Relaxed structures from a DFT study of the Si vacancy at the Si core of the basal 90° Shockley partial in SiC (P63mc)

They can include metastable forms and reference structures, such as a clean host or a free molecule. Learned potentials proposed many of the starting structures, and made any amorphous part.

The defect in the dipole's cell (C448Si447, charge -2), relaxed in r2SCAN:
895
Lattice="19.5527 -20.1928 -1.5565 17.7566 20.1928 1.5522 0 0 12.3107" pbc="T T T"
C 8.888 -5.501 -0.064
C 17.561 -17.963 -0.023
Si 19.352 -17.344 -0.015
C 19.449 -15.45 -0.015
Si 15.93 -14.793 -0.017
Si 21.236 -14.827 -0.015
C 15.973 -12.899 -0.015
C 21.281 -12.925 -0.015
Si 14.209 -12.265 -0.016
Si 19.509 -12.289 -0.014
Si 24.851 -12.313 -0.021
C 14.208 -10.39 -0.013
C 19.52 -10.397 -0.012
C 24.864 -10.405 -0.014
Si 12.43 -9.786 -0.017
Si 17.742 -9.764 -0.012
Si 23.082 -9.76 -0.012
Si 28.431 -9.761 -0.016
C 12.412 -7.909 -0.02
C 17.721 -7.871 -0.01
C 23.073 -7.853 -0.007
C 28.437 -7.836 -0.009
Si 8.883 -7.353 -0.037
Si 14.172 -7.279 -0.012
Si 19.491 -7.24 -0.007
Si 24.855 -7.203 -0.007
Si 30.223 -7.193 -0.015
C 14.131 -5.401 -0.008
C 19.439 -5.352 -0.003
C 24.825 -5.302 0
C 30.24 -5.276 -0.017
Si 10.643 -4.885 -0.019
Si 5.403 -4.813 -0.023
Si 15.878 -4.746 -0.003
Si 21.207 -4.707 -0.003
Si 32.054 -4.67 -0.015
Si 26.614 -4.62 0.019
C 10.652 -3.054 -0.008
C 5.484 -2.925 -0.02
C 15.778 -2.855 0.006
C 21.097 -2.816 0.001
C 32.122 -2.764 -0.021
Si 13.995 -2.253 0.006
Si 3.781 -2.239 0.008
Si 19.284 -2.201 0.004
Si 24.702 -2.125 0.021
Si 30.308 -2.078 -0.041
C 13.793 -0.365 0.031
C 19.084 -0.316 0.011
C 24.467 -0.251 0.044
C 35.987 -0.301 -0.011
Si 22.641 0.349 0.028
C 26.555 -2.717 0.071
C 4.046 -0.347 0.067
Si 5.925 0.242 0.12
Si 11.998 0.229 0.073
Si 9.408 0.204 1.202
C 8.068 -3.027 1.361
Si 29.632 0.48 1.439
C 8.971 2.095 1.412
C 20.22 -17.981 1.526
Si 22.029 -17.365 1.531
C 22.115 -15.469 1.526
C 16.8 -15.431 1.52
Si 23.916 -14.855 1.52
Si 18.575 -14.81 1.522
C 13.33 -12.871 1.523
C 18.622 -12.913 1.524
C 23.952 -12.944 1.52
Si 16.855 -12.28 1.523
Si 22.176 -12.299 1.524
C 11.552 -10.402 1.524
C 16.861 -10.394 1.525
C 22.189 -10.4 1.527
C 27.538 -10.414 1.522
Si 9.774 -9.806 1.52
Si 15.085 -9.771 1.526
Si 20.407 -9.764 1.528
Si 25.758 -9.758 1.525
C 9.765 -7.938 1.509
C 15.064 -7.887 1.526
C 20.39 -7.865 1.531
C 25.757 -7.841 1.531
Si 11.53 -7.322 1.525
Si 16.826 -7.254 1.53
Si 22.167 -7.228 1.532
Si 27.542 -7.186 1.534
C 6.253 -5.455 1.514
C 11.509 -5.459 1.529
C 16.775 -5.368 1.534
C 22.119 -5.337 1.537
C 27.538 -5.275 1.546
Si 8.027 -4.877 1.456
Si 13.243 -4.784 1.531
Si 18.532 -4.725 1.536
Si 23.896 -4.68 1.538
Si 29.342 -4.618 1.527
C 2.878 -2.871 1.538
C 13.169 -2.893 1.544
C 18.42 -2.833 1.542
C 23.79 -2.79 1.544
C 29.372 -2.702 1.522
Si 6.368 -2.359 1.524
Si 11.398 -2.31 1.527
Si 16.621 -2.216 1.546
Si 21.966 -2.183 1.542
Si 33.077 -2.159 1.516
C 1.332 -0.317 1.545
C 21.751 -0.301 1.54
C 33.311 -0.271 1.485
Si 19.943 0.323 1.545
Si 35.119 0.34 1.514
Si 25.425 0.442 1.527
C 3.346 2.192 1.547
C 19.759 2.216 1.548
C 30.044 2.334 1.538
Si 5.176 2.794 1.542
Si 10.758 2.757 1.516
Si 16.172 2.82 1.549
Si 21.515 2.854 1.547
Si 26.768 2.949 1.537
Si 31.818 2.902 1.527
C 5.247 4.694 1.534
C 10.692 4.658 1.531
C 16.078 4.711 1.545
C 21.417 4.742 1.549
C 31.918 4.793 1.534
Si 7.055 5.305 1.507
Si 12.476 5.315 1.54
Si 17.852 5.352 1.545
Si 23.177 5.383 1.55
Si 28.436 5.462 1.531
C 7.077 7.225 1.526
C 12.446 7.226 1.541
C 17.803 7.249 1.544
C 23.129 7.273 1.546
C 28.433 7.335 1.538
Si 10.656 7.854 1.537
Si 16.019 7.87 1.543
Si 21.354 7.878 1.545
Si 26.657 7.912 1.544
C 10.657 9.77 1.541
C 16.007 9.765 1.543
C 21.332 9.761 1.542
C 26.646 9.78 1.536
Si 14.228 10.406 1.543
Si 19.561 10.393 1.542
Si 24.87 10.381 1.538
C 14.246 12.312 1.545
C 19.569 12.286 1.542
C 24.865 12.252 1.533
Si 16.033 12.934 1.544
Si 21.345 12.897 1.54
C 16.084 14.828 1.546
C 21.384 14.781 1.54
Si 17.879 15.452 1.546
Si 16.233 17.999 1.547
Si 27.535 -2.042 1.6
C 11.159 -0.419 1.594
C 16.408 -0.33 1.563
Si 3.14 0.301 1.563
Si 14.585 0.285 1.586
C 14.395 2.178 1.552
C 25.039 2.288 1.564
C 26.685 4.844 1.574
C 17.988 17.349 1.552
C 6.741 -0.523 1.757
C 27.648 -0.187 1.83
C 8.275 -0.527 2.47
Si 8.806 -2.357 2.905
C 30.668 -0.214 2.928
Si 8.882 -7.339 3.044
C 8.876 -5.477 3.019
Si 10.617 -4.829 3.049
Si 30.343 -2.078 3.044
C 24.464 -0.257 3.038
Si 32.459 0.373 3.007
Si 7.942 2.717 2.971
C 7.955 4.639 3.025
C 17.558 -17.963 3.052
Si 19.35 -17.343 3.06
C 19.447 -15.449 3.061
Si 15.943 -14.781 3.061
Si 21.235 -14.826 3.062
C 15.978 -12.893 3.064
C 21.28 -12.924 3.063
Si 14.208 -12.273 3.064
Si 19.508 -12.289 3.064
Si 24.853 -12.315 3.057
C 14.209 -10.397 3.065
C 19.519 -10.397 3.066
C 24.865 -10.406 3.064
Si 12.433 -9.79 3.062
Si 17.741 -9.765 3.066
Si 23.082 -9.761 3.066
Si 28.431 -9.76 3.063
C 12.419 -7.92 3.058
C 17.72 -7.872 3.068
C 23.071 -7.855 3.071
C 28.437 -7.835 3.072
Si 14.174 -7.28 3.063
Si 19.49 -7.242 3.07
Si 24.853 -7.206 3.071
Si 30.223 -7.193 3.069
C 14.134 -5.402 3.066
C 19.436 -5.353 3.075
C 24.82 -5.307 3.077
C 30.241 -5.273 3.073
Si 5.404 -4.819 3.063
Si 15.878 -4.744 3.073
Si 21.204 -4.71 3.076
Si 32.06 -4.677 3.066
Si 26.605 -4.63 3.082
C 5.489 -2.94 3.071
C 10.574 -2.933 3.057
C 15.775 -2.85 3.082
C 21.09 -2.819 3.08
C 32.135 -2.78 3.065
C 26.533 -2.725 3.1
Si 3.776 -2.249 3.077
Si 13.986 -2.246 3.088
Si 19.28 -2.2 3.08
Si 24.68 -2.139 3.074
C 3.965 -0.351 3.106
C 13.709 -0.364 3.143
C 19.074 -0.316 3.076
C 35.977 -0.299 3.06
Si 5.76 0.239 3.144
Si 0.482 0.321 3.084
Si 17.272 0.31 3.089
Si 22.615 0.349 3.057
C 6.066 2.129 3.065
C 11.67 2.12 3.087
C 17.09 2.203 3.085
C 22.401 2.237 3.083
C 32.682 2.262 3.057
Si 13.465 2.782 3.091
Si 18.852 2.838 3.082
Si 24.144 2.884 3.09
Si 34.458 2.869 3.064
Si 29.271 3.015 3.09
C 13.384 4.68 3.082
C 18.755 4.727 3.083
C 24.058 4.772 3.091
C 29.304 4.871 3.08
Si 9.761 5.278 3.065
Si 15.167 5.334 3.084
Si 20.52 5.365 3.083
Si 25.805 5.435 3.092
Si 31.068 5.444 3.074
C 9.759 7.205 3.074
C 15.126 7.238 3.082
C 20.47 7.258 3.082
C 25.775 7.313 3.088
Si 7.978 7.861 3.068
Si 13.336 7.862 3.081
Si 18.692 7.874 3.082
Si 24.004 7.897 3.083
Si 29.312 7.923 3.077
C 13.331 9.768 3.082
C 18.674 9.764 3.081
C 23.985 9.769 3.078
Si 11.551 10.424 3.08
Si 16.9 10.4 3.081
Si 22.214 10.387 3.08
C 11.562 12.347 3.083
C 16.915 12.299 3.082
C 22.215 12.27 3.078
Si 18.696 12.918 3.081
Si 23.989 12.867 3.072
Si 13.356 12.962 3.081
C 18.745 14.809 3.083
C 13.394 14.863 3.081
Si 20.531 15.427 3.082
Si 15.202 15.476 3.082
C 15.301 17.374 3.082
Si 18.897 17.98 3.09
Si 11.829 0.22 3.188
C 27.543 2.395 3.173
Si 27.804 0.569 3.52
Si 8.338 0.213 4.293
C 8.054 -3.005 4.495
Si 29.923 0.545 4.468
C 8.797 2.08 4.502
C 20.22 -17.979 4.599
Si 22.027 -17.362 4.605
C 22.115 -15.467 4.6
C 16.803 -15.432 4.599
Si 23.915 -14.853 4.594
Si 18.578 -14.81 4.602
C 13.324 -12.882 4.602
C 18.622 -12.913 4.603
C 23.952 -12.943 4.596
Si 16.855 -12.28 4.603
Si 22.176 -12.299 4.601
C 11.552 -10.402 4.6
C 16.861 -10.394 4.605
C 22.189 -10.4 4.605
C 27.538 -10.416 4.598
Si 9.774 -9.805 4.596
Si 15.085 -9.771 4.603
Si 20.408 -9.762 4.605
Si 25.759 -9.758 4.603
C 9.766 -7.939 4.582
C 15.063 -7.885 4.604
C 20.391 -7.863 4.609
C 25.757 -7.839 4.61
Si 11.529 -7.319 4.588
Si 16.825 -7.253 4.607
Si 22.168 -7.226 4.61
Si 27.54 -7.182 4.613
C 6.253 -5.461 4.595
C 11.507 -5.453 4.582
C 16.774 -5.368 4.612
C 22.121 -5.333 4.616
C 27.527 -5.258 4.626
Si 8.018 -4.868 4.555
Si 13.25 -4.795 4.605
Si 18.531 -4.724 4.615
Si 23.901 -4.676 4.618
Si 29.323 -4.596 4.606
C 2.88 -2.865 4.617
C 13.185 -2.914 4.616
C 18.419 -2.832 4.62
C 23.8 -2.779 4.623
C 29.314 -2.629 4.601
Si 11.417 -2.363 4.628
Si 6.371 -2.3 4.607
Si 16.622 -2.215 4.622
Si 21.96 -2.175 4.618
Si 33.092 -2.165 4.592
C 1.345 -0.317 4.633
C 16.421 -0.329 4.627
C 21.721 -0.295 4.59
C 33.306 -0.273 4.564
Si 14.611 0.287 4.643
Si 19.922 0.325 4.608
Si 35.118 0.34 4.593
C 3.361 2.186 4.63
C 14.411 2.181 4.625
C 19.744 2.217 4.619
C 30.136 2.396 4.615
Si 10.69 2.684 4.599
Si 5.196 2.779 4.625
Si 16.179 2.823 4.624
Si 21.496 2.855 4.617
Si 31.878 2.938 4.607
C 10.659 4.617 4.61
C 5.254 4.683 4.613
C 16.083 4.713 4.621
C 21.409 4.744 4.621
C 26.666 4.846 4.65
C 31.939 4.815 4.612
Si 7.062 5.291 4.587
Si 12.459 5.295 4.617
Si 17.855 5.353 4.622
Si 23.163 5.398 4.618
Si 28.428 5.454 4.625
C 7.08 7.217 4.603
C 12.439 7.214 4.618
C 17.805 7.25 4.621
C 23.123 7.281 4.619
C 28.429 7.327 4.62
Si 10.654 7.855 4.614
Si 16.02 7.87 4.62
Si 21.35 7.882 4.62
Si 26.653 7.915 4.622
C 10.657 9.771 4.617
C 16.007 9.766 4.62
C 21.329 9.764 4.619
C 26.645 9.78 4.613
Si 14.229 10.408 4.618
Si 19.559 10.394 4.62
Si 24.87 10.383 4.615
C 14.246 12.315 4.618
C 19.568 12.286 4.62
C 24.866 12.257 4.61
Si 16.034 12.935 4.619
Si 21.344 12.896 4.618
C 16.084 14.83 4.619
C 21.383 14.779 4.619
Si 17.879 15.454 4.622
C 17.987 17.352 4.626
Si 16.229 17.999 4.62
Si 27.356 -2.064 4.677
C 6.59 -0.403 4.686
Si 3.166 0.296 4.661
Si 25.121 0.372 4.651
C 24.973 2.275 4.654
Si 26.679 2.982 4.678
C 11.03 -0.533 4.838
C 26.865 -0.241 4.873
C 9.485 -0.553 5.513
Si 8.973 -2.386 5.97
C 17.573 -17.963 6.132
Si 19.359 -17.343 6.14
C 19.453 -15.449 6.14
Si 15.935 -14.793 6.138
Si 21.238 -14.826 6.141
C 15.971 -12.9 6.14
C 21.282 -12.924 6.14
Si 14.205 -12.271 6.14
Si 19.511 -12.289 6.141
Si 24.851 -12.314 6.135
C 14.206 -10.394 6.14
C 19.52 -10.397 6.143
C 24.864 -10.406 6.141
Si 12.43 -9.785 6.139
Si 17.743 -9.763 6.143
Si 23.082 -9.759 6.144
Si 28.432 -9.765 6.137
C 12.413 -7.909 6.135
C 17.721 -7.87 6.146
C 23.073 -7.851 6.149
C 28.441 -7.844 6.143
Si 8.882 -7.353 6.119
Si 14.173 -7.278 6.143
Si 19.491 -7.24 6.148
Si 30.228 -7.204 6.134
C 8.888 -5.501 6.091
C 14.132 -5.4 6.148
C 30.253 -5.293 6.127
Si 10.643 -4.885 6.136
Si 5.403 -4.813 6.132
Si 32.068 -4.685 6.137
C 10.652 -3.053 6.147
C 5.483 -2.925 6.135
C 32.151 -2.784 6.129
Si 30.359 -2.102 6.117
C 24.236 -0.269 6.148
C 35.983 -0.3 6.131
C 30.649 -0.216 6.056
Si 32.476 0.373 6.106
C 11.698 2.121 6.143
C 32.695 2.26 6.143
Si 7.953 2.721 6.09
Si 34.469 2.868 6.149
C 7.959 4.642 6.125
Si 9.762 5.281 6.144
Si 7.978 7.86 6.145
Si 24.856 -7.202 6.151
C 19.437 -5.35 6.153
C 24.825 -5.297 6.16
Si 15.879 -4.744 6.152
Si 21.204 -4.705 6.155
Si 26.615 -4.625 6.189
C 15.781 -2.853 6.162
C 21.089 -2.811 6.159
C 26.557 -2.702 6.249
Si 13.996 -2.252 6.162
Si 3.78 -2.239 6.163
Si 19.278 -2.196 6.16
Si 24.645 -2.122 6.191
C 13.796 -0.364 6.187
C 4.044 -0.347 6.222
C 19.072 -0.311 6.161
Si 12 0.229 6.229
Si 0.476 0.322 6.156
Si 17.262 0.311 6.171
Si 22.504 0.346 6.155
C 6.096 2.138 6.181
C 17.085 2.203 6.166
C 22.357 2.242 6.162
C 27.513 2.362 6.228
Si 13.478 2.794 6.155
Si 18.848 2.837 6.163
Si 24.08 2.93 6.165
Si 29.264 2.948 6.17
C 13.39 4.687 6.157
C 18.754 4.726 6.162
C 24.036 4.803 6.16
C 29.295 4.828 6.162
Si 15.172 5.337 6.159
Si 20.519 5.365 6.162
Si 25.789 5.447 6.177
Si 31.061 5.428 6.153
C 9.76 7.207 6.151
C 15.129 7.239 6.159
C 20.47 7.258 6.16
C 25.772 7.318 6.163
Si 13.338 7.86 6.156
Si 18.691 7.874 6.16
Si 23.998 7.898 6.16
Si 29.311 7.924 6.156
C 13.334 9.766 6.156
C 18.673 9.764 6.159
C 23.983 9.77 6.155
Si 11.553 10.418 6.155
Si 16.899 10.4 6.159
Si 22.212 10.387 6.157
C 11.568 12.335 6.156
C 16.914 12.299 6.158
C 22.214 12.27 6.156
Si 18.695 12.919 6.159
Si 23.989 12.864 6.151
Si 13.36 12.956 6.157
C 18.745 14.81 6.16
C 13.403 14.855 6.157
Si 20.531 15.43 6.16
Si 15.207 15.473 6.159
C 15.31 17.371 6.158
Si 18.898 17.981 6.168
Si 5.924 0.242 6.275
Si 27.167 0.543 6.554
Si 9.409 0.204 7.357
C 8.068 -3.027 7.516
Si 8.026 -4.877 7.611
C 33.346 -0.277 7.643
Si 25.086 0.534 7.611
C 8.971 2.095 7.567
C 20.221 -17.981 7.684
Si 22.03 -17.365 7.688
C 22.116 -15.469 7.681
C 16.807 -15.429 7.675
Si 23.916 -14.854 7.675
Si 18.58 -14.808 7.677
C 13.329 -12.873 7.678
C 18.624 -12.911 7.679
C 23.952 -12.944 7.675
Si 16.856 -12.279 7.678
Si 22.176 -12.298 7.679
C 11.552 -10.4 7.677
C 16.861 -10.393 7.68
C 22.189 -10.399 7.682
C 27.539 -10.416 7.677
Si 9.773 -9.805 7.677
Si 15.085 -9.77 7.679
Si 20.408 -9.762 7.683
Si 25.759 -9.759 7.68
C 9.765 -7.937 7.665
C 15.065 -7.886 7.68
C 20.39 -7.863 7.687
C 25.76 -7.842 7.686
Si 11.53 -7.322 7.68
Si 16.826 -7.253 7.685
Si 22.167 -7.226 7.688
Si 27.548 -7.196 7.686
C 6.252 -5.455 7.669
C 11.509 -5.459 7.684
C 16.775 -5.367 7.69
C 22.118 -5.333 7.694
C 27.557 -5.292 7.694
Si 13.243 -4.784 7.686
Si 18.532 -4.722 7.693
Si 23.895 -4.674 7.701
Si 29.378 -4.658 7.683
C 2.877 -2.87 7.693
C 13.17 -2.892 7.7
C 18.421 -2.829 7.701
C 23.778 -2.785 7.714
C 29.453 -2.768 7.679
Si 6.367 -2.359 7.68
Si 11.398 -2.31 7.683
Si 16.622 -2.214 7.704
Si 21.953 -2.172 7.705
Si 33.099 -2.168 7.674
C 11.16 -0.419 7.749
C 1.326 -0.316 7.699
C 16.413 -0.328 7.724
C 21.696 -0.293 7.708
Si 3.137 0.301 7.718
Si 14.588 0.286 7.744
Si 19.915 0.326 7.709
Si 35.139 0.338 7.67
Si 29.926 0.391 7.658
C 3.345 2.192 7.702
C 14.396 2.178 7.709
C 19.74 2.219 7.706
C 30.087 2.29 7.698
C 24.914 2.393 7.714
Si 5.176 2.794 7.697
Si 10.759 2.757 7.671
Si 16.174 2.819 7.706
Si 21.49 2.859 7.708
Si 31.851 2.895 7.688
C 5.246 4.694 7.689
C 10.693 4.658 7.686
C 16.08 4.711 7.701
C 21.407 4.747 7.705
C 31.922 4.786 7.69
C 26.666 4.861 7.719
Si 7.055 5.305 7.662
Si 12.476 5.315 7.696
Si 17.855 5.351 7.702
Si 23.161 5.399 7.711
Si 28.427 5.462 7.698
C 7.077 7.225 7.681
C 12.448 7.225 7.696
C 17.805 7.248 7.7
C 23.123 7.283 7.701
C 28.428 7.333 7.692
Si 10.657 7.853 7.692
Si 16.02 7.869 7.699
Si 21.349 7.882 7.7
Si 26.652 7.92 7.699
C 10.659 9.769 7.694
C 16.008 9.765 7.698
C 21.329 9.764 7.697
C 26.645 9.784 7.69
Si 14.229 10.405 7.696
Si 19.559 10.394 7.698
Si 24.868 10.381 7.694
C 14.246 12.311 7.697
C 19.568 12.287 7.697
C 24.864 12.252 7.689
Si 16.033 12.933 7.697
Si 21.344 12.898 7.695
C 16.085 14.827 7.698
C 21.383 14.781 7.696
Si 17.879 15.452 7.7
C 17.989 17.349 7.704
Si 16.234 17.998 7.697
Si 27.658 -2.095 7.758
C 28.189 -0.251 7.835
Si 26.666 3 7.759
C 6.74 -0.523 7.912
C 8.275 -0.527 8.625
Si 8.806 -2.357 9.06
Si 7.941 2.717 9.126
C 17.561 -17.962 9.216
Si 19.351 -17.342 9.22
C 19.448 -15.449 9.218
Si 15.946 -14.777 9.214
Si 21.235 -14.825 9.218
C 15.981 -12.89 9.217
C 21.28 -12.924 9.218
Si 14.212 -12.268 9.217
Si 19.509 -12.289 9.219
Si 24.853 -12.315 9.213
C 14.21 -10.393 9.217
C 19.52 -10.396 9.222
C 24.865 -10.407 9.219
Si 12.433 -9.79 9.216
Si 17.741 -9.764 9.221
Si 23.083 -9.76 9.221
Si 28.432 -9.763 9.219
C 12.419 -7.919 9.213
C 17.72 -7.871 9.224
C 23.073 -7.853 9.225
C 28.44 -7.841 9.227
Si 8.882 -7.34 9.199
Si 14.174 -7.28 9.218
Si 19.491 -7.24 9.226
Si 24.856 -7.204 9.226
Si 30.229 -7.205 9.228
C 8.876 -5.477 9.174
C 14.135 -5.401 9.221
C 19.438 -5.351 9.231
C 24.827 -5.305 9.23
C 30.256 -5.297 9.234
Si 5.403 -4.819 9.218
Si 10.617 -4.83 9.204
Si 15.878 -4.743 9.229
Si 21.206 -4.705 9.235
Si 32.074 -4.692 9.224
Si 26.621 -4.633 9.218
C 5.488 -2.94 9.226
C 10.574 -2.933 9.212
C 15.776 -2.85 9.239
C 21.092 -2.813 9.245
C 32.173 -2.802 9.224
C 26.577 -2.739 9.211
Si 3.775 -2.249 9.233
Si 13.986 -2.246 9.244
Si 19.282 -2.198 9.244
Si 24.711 -2.102 9.22
Si 30.396 -2.108 9.221
C 35.978 -0.299 9.227
C 24.397 -0.227 9.197
C 30.806 -0.249 9.161
Si 0.482 0.321 9.245
Si 22.59 0.355 9.227
Si 32.536 0.364 9.2
C 6.065 2.129 9.22
C 11.671 2.12 9.243
C 17.09 2.204 9.246
C 22.372 2.245 9.248
C 32.708 2.26 9.22
Si 13.466 2.782 9.248
Si 18.853 2.838 9.247
Si 34.474 2.872 9.223
Si 29.268 2.996 9.235
C 7.955 4.639 9.18
C 13.385 4.68 9.237
C 18.756 4.727 9.243
C 29.303 4.86 9.225
Si 9.761 5.278 9.22
Si 15.169 5.333 9.24
Si 20.521 5.365 9.246
Si 31.067 5.44 9.23
C 9.76 7.205 9.23
C 15.127 7.237 9.238
C 20.471 7.258 9.241
C 25.771 7.324 9.238
Si 7.978 7.86 9.224
Si 13.338 7.861 9.237
Si 18.692 7.874 9.239
Si 24 7.899 9.241
Si 29.312 7.925 9.232
C 13.333 9.766 9.237
C 18.673 9.764 9.237
C 23.982 9.771 9.235
Si 11.552 10.419 9.235
Si 16.899 10.399 9.237
Si 22.212 10.388 9.236
C 11.565 12.34 9.237
C 16.914 12.299 9.237
C 22.214 12.271 9.234
Si 18.694 12.918 9.237
Si 23.988 12.867 9.227
Si 13.36 12.954 9.236
C 18.744 14.809 9.238
C 13.403 14.851 9.235
Si 20.53 15.427 9.237
Si 15.209 15.471 9.237
C 15.315 17.368 9.236
Si 18.895 17.98 9.245
C 3.963 -0.35 9.261
C 13.71 -0.364 9.299
C 19.081 -0.313 9.254
Si 5.758 0.239 9.299
Si 11.83 0.22 9.344
Si 17.276 0.311 9.256
C 27.527 2.385 9.274
Si 24.099 2.923 9.276
C 24.041 4.803 9.257
Si 25.794 5.451 9.26
Si 27.849 0.552 9.541
Si 8.337 0.213 10.448
Si 29.902 0.569 10.602
C 9.766 -7.94 10.738
Si 11.528 -7.32 10.743
C 11.507 -5.454 10.737
Si 8.018 -4.868 10.71
C 8.054 -3.005 10.65
C 29.33 -2.647 10.741
C 26.888 -0.318 10.728
C 8.797 2.08 10.657
Si 7.062 5.292 10.742
C 20.219 -17.979 10.757
Si 22.026 -17.362 10.762
C 22.115 -15.467 10.756
C 16.799 -15.431 10.755
Si 23.915 -14.853 10.75
Si 18.575 -14.811 10.758
C 13.337 -12.865 10.756
C 18.622 -12.913 10.758
C 23.952 -12.943 10.751
Si 16.855 -12.279 10.758
Si 22.176 -12.299 10.756
C 11.553 -10.401 10.755
C 16.86 -10.393 10.76
C 22.189 -10.4 10.76
C 27.538 -10.416 10.754
Si 9.775 -9.807 10.751
Si 15.085 -9.769 10.758
Si 20.408 -9.762 10.761
Si 25.759 -9.757 10.758
C 15.063 -7.884 10.759
C 20.392 -7.862 10.764
C 25.758 -7.841 10.764
Si 16.825 -7.253 10.763
Si 22.171 -7.223 10.765
Si 27.541 -7.18 10.765
C 6.253 -5.461 10.751
C 16.774 -5.368 10.767
C 22.128 -5.329 10.77
C 27.53 -5.262 10.773
Si 13.249 -4.795 10.76
Si 18.531 -4.725 10.771
Si 23.911 -4.667 10.77
Si 29.327 -4.595 10.755
C 2.88 -2.865 10.774
C 13.184 -2.914 10.771
C 18.419 -2.833 10.778
C 23.826 -2.766 10.774
Si 11.417 -2.363 10.783
Si 6.371 -2.3 10.762
Si 16.623 -2.216 10.779
Si 21.984 -2.174 10.778
Si 33.096 -2.165 10.761
Si 27.364 -2.029 10.805
C 6.59 -0.403 10.841
C 1.345 -0.317 10.792
C 16.422 -0.33 10.789
C 21.776 -0.292 10.79
C 33.319 -0.274 10.766
Si 3.166 0.296 10.818
Si 14.611 0.287 10.801
Si 19.952 0.325 10.789
Si 35.123 0.34 10.772
Si 25.265 0.383 10.779
C 3.361 2.186 10.786
C 14.411 2.18 10.782
C 19.753 2.217 10.788
C 24.993 2.281 10.781
C 30.143 2.414 10.755
Si 10.689 2.684 10.755
Si 5.196 2.779 10.781
Si 16.18 2.823 10.782
Si 21.508 2.852 10.793
Si 31.876 2.946 10.758
C 10.659 4.618 10.766
C 5.254 4.683 10.769
C 16.083 4.713 10.779
C 21.414 4.743 10.787
C 31.947 4.823 10.763
C 26.669 4.852 10.778
Si 12.459 5.295 10.773
Si 17.856 5.353 10.78
Si 23.17 5.396 10.796
Si 28.428 5.456 10.778
C 7.08 7.217 10.759
C 12.439 7.214 10.773
C 17.806 7.249 10.778
C 23.125 7.281 10.784
C 28.431 7.333 10.769
Si 10.655 7.854 10.769
Si 16.02 7.87 10.776
Si 21.352 7.882 10.78
Si 26.655 7.913 10.777
C 10.659 9.77 10.773
C 16.008 9.765 10.776
C 21.33 9.764 10.775
C 26.644 9.78 10.769
Si 14.229 10.407 10.775
Si 19.56 10.393 10.776
Si 24.87 10.383 10.771
C 14.245 12.314 10.777
C 19.568 12.286 10.775
C 24.865 12.257 10.766
Si 16.033 12.934 10.777
Si 21.343 12.896 10.774
C 16.084 14.828 10.778
C 21.382 14.779 10.774
Si 17.879 15.453 10.779
C 17.989 17.351 10.784
Si 16.232 17.998 10.78
Si 26.72 2.954 10.852
C 11.029 -0.533 10.993
C 9.484 -0.553 11.668
Si 8.973 -2.386 12.125
C 30.523 -0.188 12.228
Si 7.953 2.721 12.245
Si 0.477 0.322 12.318
Si 17.268 0.31 12.329
Si 32.411 0.385 12.279
C 6.096 2.138 12.337
C 11.697 2.121 12.298
C 17.089 2.203 12.324
C 22.408 2.237 12.33
C 32.675 2.266 12.302
C 27.559 2.436 12.335
Si 13.477 2.794 12.311
Si 18.854 2.836 12.323
Si 24.157 2.88 12.325
Si 34.456 2.868 12.306
Si 29.231 2.986 12.296
C 7.959 4.642 12.28
C 13.389 4.687 12.313
C 18.756 4.726 12.32
C 24.063 4.772 12.329
C 29.323 4.873 12.306
Si 9.762 5.281 12.3
Si 15.17 5.337 12.314
Si 20.522 5.364 12.322
Si 25.816 5.426 12.331
Si 31.069 5.447 12.303
C 9.76 7.208 12.307
C 15.128 7.239 12.314
C 20.47 7.257 12.318
C 25.778 7.309 12.319
Si 7.978 7.861 12.301
Si 13.338 7.86 12.311
Si 18.692 7.874 12.317
Si 24.007 7.894 12.319
Si 29.315 7.923 12.308
C 13.333 9.766 12.313
C 18.673 9.764 12.315
C 23.986 9.768 12.312
Si 11.553 10.418 12.314
Si 16.899 10.4 12.315
Si 22.215 10.386 12.313
C 11.568 12.334 12.319
C 16.914 12.299 12.315
C 22.215 12.269 12.311
Si 18.695 12.919 12.315
Si 23.989 12.864 12.306
Si 13.36 12.956 12.319
C 18.745 14.81 12.316
C 13.403 14.854 12.322
Si 20.53 15.43 12.316
Si 15.207 15.473 12.318
C 15.313 17.37 12.321
Si 18.898 17.98 12.326
